Relaxed surfaces of HfSi2 (Cmcm)

Miller indices refer to the conventional cell with roughly a = 3.6 Å, b = 14.6 Å, c = 3.6 Å. A slab's termination, or an adsorbate's site, needn't be the most stable one. Unless it was free, the lattice is the bulk crystal's, which may come from another functional.

A (021) slab (10 Hf and 20 Si atoms), relaxed in r2SCAN:
30
Lattice="3.6553 0 0 1.8277 8.1538 0 0 0 30.3575" pbc="T T F"
Si 3.655 5.727 7.488
Si 3.655 1.949 7.869
Hf 1.827 7.478 8.601
Hf 1.828 4.003 8.739
Si 1.829 1.272 9.389
Si 3.656 5.893 9.809
Si 3.656 3.687 10.685
Si 3.655 0.409 11.121
Hf 1.828 5.855 11.788
Hf 1.828 2.291 12.078
Si 3.655 7.757 12.725
Si 3.655 4.326 13.034
Si 3.655 2.158 14.026
Si 1.828 6.941 14.371
Hf 1.828 4.245 15.035
Hf 1.828 0.672 15.323
Si 3.655 6.13 15.987
Si 3.655 2.758 16.331
Si 3.655 0.591 17.324
Si 1.828 5.313 17.633
Hf 1.827 2.626 18.279
Hf 3.655 7.216 18.57
Si 3.655 4.508 19.236
Si 3.655 1.23 19.672
Si 1.827 7.177 20.548
Si 1.827 3.644 20.969
Hf 1.827 0.913 21.619
Hf 3.656 5.592 21.756
Si 3.655 2.967 22.488
Si 1.828 7.343 22.87

A (131) slab (10 Hf and 20 Si atoms), relaxed in r2SCAN:
30
Lattice="5.1604 0 0 1.2766 8.258 0 0 0 24.5302" pbc="T T F"
Si 3.254 6.186 7.275
Si 0.628 1.076 7.697
Si 3.259 1.061 7.7
Hf 4.471 3.601 7.709
Si 1.882 4.331 7.657
Hf 5.813 6.864 7.926
Si 5.834 4.938 9.731
Hf 1.952 2.408 9.808
Si 1.938 8.167 9.959
Si 4.532 8.17 9.96
Hf 3.222 5.681 10.092
Si 4.529 3.017 10.227
Hf 4.556 1.159 12.143
Si 3.236 3.813 12.074
Si 1.965 6.942 12.256
Si 4.526 6.948 12.274
Hf 5.819 4.474 12.387
Si 1.979 1.819 12.457
Si 0.686 2.616 14.303
Hf 3.269 8.21 14.438
Si 1.959 5.72 14.57
Si 4.553 5.724 14.571
Hf 3.263 3.225 14.722
Si 4.541 0.695 14.799
Hf 5.839 7.027 16.604
Hf 0.743 2.031 16.821
Si 1.955 4.572 16.83
Si 4.587 4.556 16.833
Si 3.332 1.302 16.874
Si 3.237 7.705 17.255

A (001) slab (8 Hf and 16 Si atoms), relaxed in r2SCAN:
24
Lattice="3.6553 0 0 1.8277 7.2949 0 0 0 27.7491" pbc="T T F"
Si 3.655 6.773 7.361
Hf 3.655 1.516 7.598
Si 1.828 3.605 7.568
Si 3.655 3.656 9.245
Hf 1.828 5.805 9.245
Si 1.828 0.765 9.336
Si 1.828 3.661 11.133
Si 3.655 6.499 11.12
Hf 3.655 1.539 11.154
Si 3.655 3.65 12.945
Si 1.828 0.757 12.956
Hf 1.828 5.767 12.962
Hf 3.655 1.527 14.787
Si 1.828 3.645 14.805
Si 3.655 6.538 14.793
Si 1.828 0.795 16.629
Si 3.655 3.633 16.616
Hf 1.828 5.756 16.596
Si 3.655 6.53 18.413
Hf 3.655 1.49 18.504
Si 1.828 3.638 18.504
Si 3.655 3.69 20.181
Hf 1.828 5.779 20.151
Si 1.828 0.521 20.388
